Relaxed surfaces of Mg3Ta2O8 (C2/c)

Miller indices refer to the conventional cell with roughly a = 8.9 Å, b = 8.4 Å, c = 9.6 Å, beta = 115.7°. A slab's termination, or an adsorbate's site, needn't be the most stable one. Unless it was free, the lattice is the bulk crystal's, which may come from another functional.

A (010) slab (18 Mg, 48 O and 12 Ta atoms), relaxed in r2SCAN:
78
Lattice="8.8956 0 0 4.0649 8.5639 0 0 0 27.017" pbc="T T F"
O 4.254 0.741 8.135
O 6.674 3.541 8.135
O 4.492 5.492 8.246
O 10.501 7.354 8.246
Mg 2.193 0.787 8.267
O 9.048 1.117 8.342
O 1.88 3.165 8.342
Mg 8.735 3.495 8.267
O 8.359 5.518 8.315
O 6.634 7.327 8.315
Ta 6.266 5.38 8.64
Ta 8.727 7.465 8.64
Mg 5.464 2.141 8.901
Mg 3.049 6.423 9.122
Ta 8.648 1.044 10.147
Ta 2.28 3.238 10.147
O 6.765 1.253 10.225
O 4.163 3.029 10.225
O 1.981 1.217 10.281
O 8.947 3.065 10.281
O 6.314 5.132 10.481
O 11.042 5.179 10.453
O 3.951 7.667 10.453
O 8.679 7.714 10.481
Mg 3.078 0.029 11.351
Mg 7.85 4.253 11.351
Mg 5.928 0.148 11.633
Mg 5 4.134 11.633
O 8.965 0.888 12.22
O 1.963 3.394 12.22
Ta 10.727 5.38 12.533
O 3.953 5.524 12.499
O 8.832 5.495 12.487
O 11.04 7.321 12.499
O 6.161 7.351 12.487
Ta 4.266 7.466 12.533
O 4.376 0.827 12.614
O 6.552 3.455 12.614
Mg 1.016 2.141 13.394
Mg 7.496 6.423 13.623
O 10.856 5.109 14.403
O 4.137 7.737 14.403
Ta 4.247 1.098 14.484
O 2.352 1.213 14.53
O 6.369 1.242 14.518
O 4.559 3.039 14.518
O 8.576 3.069 14.53
Ta 6.681 3.184 14.484
O 6.549 5.17 14.797
O 8.444 7.676 14.797
Mg 3.513 4.43 15.384
Mg 11.48 8.416 15.384
Mg 9.558 4.311 15.666
Mg 5.435 8.535 15.666
O 8.729 0.85 16.536
O 2.199 3.432 16.536
O 4.562 0.897 16.564
O 6.366 3.385 16.564
O 8.461 5.499 16.736
O 6.532 7.347 16.736
O 4.349 5.535 16.792
O 10.643 7.311 16.792
Ta 6.233 5.326 16.87
Ta 8.76 7.52 16.87
Mg 5.464 2.141 17.895
Mg 3.049 6.423 18.116
Ta 8.681 1.098 18.377
Ta 2.247 3.183 18.377
O 1.879 1.237 18.702
O 9.049 3.045 18.702
O 6.633 5.399 18.675
O 8.36 7.447 18.675
O 6.907 1.21 18.771
O 4.021 3.072 18.771
Mg 8.674 5.069 18.75
Mg 6.319 7.777 18.75
O 10.734 5.023 18.882
O 4.259 7.823 18.882
